Relaxed structures: P6/mmm BaAg5(10-10) on Im-3m W(100)

3 cells of BaAg5(10-10) on 8 of W(100), with [0001] along [01-1]; the film is strained by +2.3% and −1.6% in the plane and +0.1% along its normal. The learned potential PET-MAD placed the film on the substrate, for up to three pairs of terminations. DFT then relaxed up to 6 Å on each side of the interface, with the rest of the substrate held and the rest of the film rigid, and the same atoms of each slab alone.

The interface (45 Ag, 9 Ba and 64 W atoms), relaxed in r2SCAN+rVV10:
118
Lattice="3.1589 3.1589 0 -12.6354 12.6354 0 0 0 40.32" pbc="T T F"
W -1.573 1.579 7.24
W -4.732 4.738 7.24
W -1.573 4.738 7.24
W -7.891 7.897 7.24
W -4.732 7.897 7.24
W -11.05 11.056 7.24
W -7.891 11.056 7.24
W -11.05 14.214 7.24
W 0.002 0.001 8.635
W -3.156 3.159 8.635
W 0.002 3.159 8.635
W -6.315 6.318 8.635
W -3.156 6.318 8.635
W -9.474 9.477 8.635
W -6.315 9.477 8.635
W -9.474 12.636 8.635
W -1.579 1.579 10.286
W 1.58 1.579 10.286
W -4.738 4.738 10.286
W -1.579 4.738 10.286
W -7.897 7.897 10.286
W -4.738 7.897 10.286
W -11.055 11.056 10.286
W -7.897 11.056 10.286
W 0 0 11.829
W -3.159 3.159 11.829
W 0 3.159 11.829
W -6.318 6.318 11.829
W -3.159 6.318 11.829
W -9.476 9.476 11.829
W -6.318 9.477 11.829
W -9.476 12.635 11.829
W -1.581 1.581 13.434
W 1.575 1.583 13.441
W -4.738 4.738 13.383
W -1.575 4.734 13.42
W -7.895 7.895 13.434
W -4.743 7.902 13.42
W -11.056 11.056 13.438
W -7.893 11.052 13.44
W -3.159 6.318 14.946
W -0.011 0.011 15.014
W -3.149 3.149 14.98
W -0.004 3.163 15.011
W -6.328 6.328 14.98
W -9.465 9.466 15.013
W -6.314 9.473 15.01
W -9.477 12.635 14.962
W -4.739 4.739 16.393
W -1.622 1.622 16.613
W -1.595 4.754 16.617
W -7.856 7.856 16.612
W -4.725 7.884 16.617
W -7.914 11.073 16.594
W -11.038 14.197 16.596
W -7.897 14.214 16.614
W -9.475 12.631 18.009
W 0.148 3.009 18.114
W -3.511 3.512 18.125
W -5.965 5.966 18.126
W -6.467 9.625 18.113
W -0.184 0.187 18.186
W -9.291 9.293 18.188
W -3.16 6.32 18.257
Ag -1.967 1.967 19.663
Ag -7.511 7.511 19.662
Ag -7.9 14.217 19.736
Ag -1.713 4.872 20.085
Ag -4.608 7.768 20.086
Ag -8.295 11.453 20.211
Ag -10.673 13.832 20.189
Ag -4.739 4.74 20.456
Ag 0.083 3.075 21.011
Ag -6.409 9.567 21.005
Ag -0.363 0.363 21.368
Ag -9.115 9.115 21.368
Ag -3.163 6.322 22.466
Ba -2.726 2.727 22.882
Ba -6.757 6.758 22.881
Ba -11.054 11.062 22.999
Ag 1.182 1.979 23.152
Ag -7.503 10.663 23.151
Ag -0.528 0.53 24.706
Ag -4.74 4.742 24.706
Ag -8.952 8.954 24.706
Ag -0.002 3.164 25.547
Ag -4.214 7.376 25.547
Ag -8.426 11.588 25.547
Ag -2.109 5.271 25.551
Ag -6.32 9.483 25.551
Ag -10.532 13.695 25.551
Ag -2.634 2.636 26.391
Ag -6.846 6.848 26.391
Ag -11.058 11.06 26.391
Ba -0.528 0.532 28.074
Ag -1.055 4.216 28.074
Ba -4.739 4.744 28.074
Ag -5.267 8.428 28.074
Ba -8.951 8.956 28.074
Ag -9.479 12.64 28.074
Ag 0.523 5.794 29.767
Ag -3.689 10.006 29.767
Ag -7.901 14.218 29.767
Ag -0.019 3.178 30.599
Ag -2.092 5.252 30.593
Ag -4.231 7.39 30.599
Ag -6.304 9.464 30.593
Ag -8.443 11.602 30.599
Ag -10.516 13.675 30.593
Ag 2.63 3.687 31.367
Ag -1.582 7.899 31.367
Ag -5.794 12.11 31.367
Ag 1.052 2.107 33.03
Ag -3.159 6.319 33.03
Ag -7.371 10.531 33.03
Ba -2.627 2.637 33.151
Ba -6.839 6.848 33.151
Ba -11.051 11.06 33.151

The strained slab of P6/mmm BaAg5(10-10) alone (45 Ag and 9 Ba atoms), relaxed in r2SCAN+rVV10:
54
Lattice="3.1589 3.1589 0 -12.6354 12.6354 0 0 0 26.88" pbc="T T F"
Ag -2.645 2.651 6.77
Ag -6.855 6.861 6.77
Ag -11.067 11.073 6.77
Ag -0.046 3.211 7.537
Ag -2.083 5.248 7.538
Ag -4.258 7.423 7.538
Ag -6.294 9.459 7.536
Ag -8.469 11.634 7.535
Ag -10.506 13.671 7.535
Ag -0.537 0.543 8.116
Ag -4.75 4.756 8.12
Ag -8.962 8.968 8.117
Ag 1.042 2.124 9.957
Ba -2.641 2.651 9.954
Ag -3.17 6.335 9.958
Ba -6.854 6.865 9.954
Ag -7.382 10.547 9.957
Ba -11.065 11.076 9.954
Ag -0.538 0.544 11.647
Ag -4.75 4.755 11.647
Ag -8.961 8.967 11.647
Ag -0.012 3.178 12.488
Ag -2.118 5.285 12.492
Ag -4.223 7.389 12.488
Ag -6.33 9.497 12.492
Ag -8.435 11.601 12.488
Ag -10.541 13.708 12.492
Ag -2.644 2.65 13.332
Ag -6.855 6.862 13.332
Ag -11.067 11.073 13.332
Ba -0.537 0.546 15.015
Ag -1.064 4.23 15.014
Ba -4.749 4.758 15.015
Ag -5.276 8.441 15.014
Ba -8.961 8.97 15.015
Ag -9.488 12.653 15.014
Ag -2.645 2.649 16.708
Ag -6.857 6.861 16.708
Ag -11.069 11.072 16.708
Ag -0.029 3.192 17.54
Ag -2.102 5.265 17.534
Ag -4.24 7.404 17.54
Ag -6.313 9.477 17.534
Ag -8.452 11.616 17.54
Ag -10.525 13.689 17.534
Ag -0.538 0.541 18.307
Ag -4.75 4.753 18.307
Ag -8.962 8.965 18.307
Ag 1.043 2.121 19.971
Ag -3.169 6.332 19.971
Ag -7.38 10.544 19.971
Ba -2.636 2.65 20.092
Ba -6.848 6.862 20.092
Ba -11.06 11.074 20.092

The interface (45 Ag, 9 Ba and 64 W atoms), relaxed in r2SCAN+rVV10:
118
Lattice="3.1589 3.1589 0 -12.6354 12.6354 0 0 0 40.32" pbc="T T F"
W -1.573 1.579 6.955
W -4.732 4.738 6.955
W -1.573 4.738 6.955
W -7.891 7.897 6.955
W -4.732 7.897 6.955
W -11.05 11.056 6.955
W -7.891 11.056 6.955
W -11.05 14.214 6.955
W 0.002 0.001 8.35
W -3.156 3.159 8.35
W 0.002 3.159 8.35
W -6.315 6.318 8.35
W -3.156 6.318 8.35
W -9.474 9.477 8.35
W -6.315 9.477 8.35
W -9.474 12.636 8.35
W -1.579 1.579 10
W 1.58 1.579 10
W -4.738 4.738 10
W -1.579 4.738 10
W -7.897 7.897 10
W -4.738 7.897 10
W -11.055 11.056 10
W -7.897 11.056 10
W 0 0 11.544
W -3.159 3.159 11.544
W 0 3.159 11.544
W -6.318 6.318 11.544
W -3.159 6.318 11.544
W -9.476 9.476 11.544
W -6.318 9.477 11.544
W -9.476 12.635 11.544
W 1.579 1.58 13.146
W -4.739 7.897 13.147
W -7.914 11.039 13.105
W -4.745 11.038 13.133
W -7.915 14.209 13.133
W -1.57 1.588 13.152
W -4.731 4.747 13.153
W -1.57 4.748 13.154
W -3.137 3.181 14.675
W 0.026 3.174 14.731
W -6.32 6.322 14.716
W -3.145 6.343 14.732
W -6.334 9.439 14.675
W -12.63 12.634 14.716
W -9.515 12.62 14.674
W -6.366 12.588 14.666
W -7.975 10.98 16.144
W -1.571 1.652 16.299
W -4.668 4.745 16.301
W -4.77 7.949 16.317
W -4.815 11 16.337
W -7.953 14.14 16.337
W -11.003 14.187 16.317
W -1.529 4.788 16.379
W -3.036 3.273 17.747
W -0.128 0.271 17.803
W -6.052 6.188 17.804
W -6.824 9.622 17.822
W -9.334 12.134 17.821
W 0.28 2.977 17.906
W -3.35 6.595 17.904
W -6.464 12.488 17.941
Ag -0.743 1.658 20.206
Ag -4.679 5.621 20.223
Ag -8.578 10.389 20.2
Ba -1.199 5.142 20.352
Ba -4.95 9.79 20.352
Ba -9.183 14.015 20.351
Ag 1.024 3.156 21.937
Ag -3.175 7.37 21.948
Ag -7.163 11.809 22.026
Ag 0.521 0.615 22.833
Ag -1.602 2.641 22.816
Ag -3.695 4.741 22.822
Ag -5.721 6.866 22.837
Ag -7.738 9.122 22.787
Ag -9.853 11.236 22.787
Ag -1.045 5.294 23.677
Ag -5.178 9.556 23.658
Ag -9.422 13.797 23.657
Ba 1.1 3.228 25.324
Ag -2.586 3.753 25.323
Ba -3.112 7.44 25.324
Ag -6.798 7.965 25.323
Ba -7.324 11.652 25.324
Ag -11.01 12.177 25.323
Ag -1.007 5.332 27.006
Ag -5.219 9.544 27.006
Ag -9.43 13.755 27.006
Ag 0.572 0.595 27.847
Ag -3.639 4.807 27.847
Ag -7.851 9.019 27.847
Ag -1.534 2.702 27.851
Ag -5.746 6.914 27.851
Ag -9.958 11.126 27.851
Ag 1.099 3.226 28.691
Ag -3.113 7.438 28.691
Ag -7.324 11.649 28.691
Ba -1.005 5.332 30.348
Ba -5.217 9.544 30.348
Ba -9.428 13.756 30.348
Ag -0.479 1.646 30.363
Ag -4.691 5.858 30.363
Ag -8.903 10.069 30.363
Ag 1.098 3.224 32.178
Ag -3.113 7.436 32.178
Ag -7.325 11.648 32.178
Ag -1.566 2.732 32.776
Ag -3.605 4.772 32.776
Ag -5.778 6.943 32.776
Ag -7.817 8.983 32.776
Ag -9.99 11.155 32.776
Ag -12.029 13.195 32.776
Ag -1.008 5.33 33.547
Ag -5.219 9.541 33.547
Ag -9.431 13.753 33.547

The strained slab of P6/mmm BaAg5(10-10) alone (45 Ag and 9 Ba atoms), relaxed in r2SCAN+rVV10:
54
Lattice="3.1589 3.1589 0 -12.6354 12.6354 0 0 0 26.88" pbc="T T F"
Ba -1.047 5.306 6.75
Ba -5.259 9.514 6.751
Ba -9.47 13.727 6.751
Ag -0.522 1.617 6.876
Ag -4.733 5.827 6.876
Ag -8.945 10.04 6.875
Ag 1.056 3.196 8.544
Ag -3.156 7.409 8.543
Ag -7.366 11.619 8.541
Ag -1.595 2.689 9.305
Ag -3.665 4.759 9.31
Ag -5.806 6.9 9.307
Ag -7.877 8.971 9.309
Ag -10.017 11.111 9.307
Ag -12.087 13.181 9.306
Ag -1.049 5.302 10.163
Ag -5.262 9.514 10.163
Ag -9.474 13.727 10.163
Ba 1.057 3.199 11.868
Ag -2.629 3.724 11.868
Ba -3.155 7.41 11.868
Ag -6.841 7.935 11.868
Ba -7.367 11.622 11.868
Ag -11.053 12.147 11.868
Ag -1.05 5.302 13.55
Ag -5.261 9.514 13.55
Ag -9.473 13.726 13.55
Ag 0.529 0.565 14.392
Ag -1.577 2.673 14.396
Ag -3.682 4.777 14.392
Ag -5.789 6.884 14.396
Ag -7.894 8.989 14.392
Ag -10 11.096 14.396
Ag 1.056 3.196 15.236
Ag -3.156 7.408 15.236
Ag -7.367 11.62 15.236
Ag -0.522 1.616 16.907
Ba -1.048 5.303 16.892
Ag -4.734 5.828 16.907
Ba -5.259 9.515 16.892
Ag -8.946 10.04 16.907
Ba -9.471 13.727 16.892
Ag 1.055 3.195 18.723
Ag -3.156 7.407 18.723
Ag -7.368 11.618 18.723
Ag -1.609 2.702 19.32
Ag -3.648 4.742 19.32
Ag -5.821 6.914 19.32
Ag -7.86 8.954 19.32
Ag -10.033 11.126 19.32
Ag -12.072 13.166 19.32
Ag -1.05 5.3 20.092
Ag -5.262 9.512 20.092
Ag -9.474 13.724 20.092
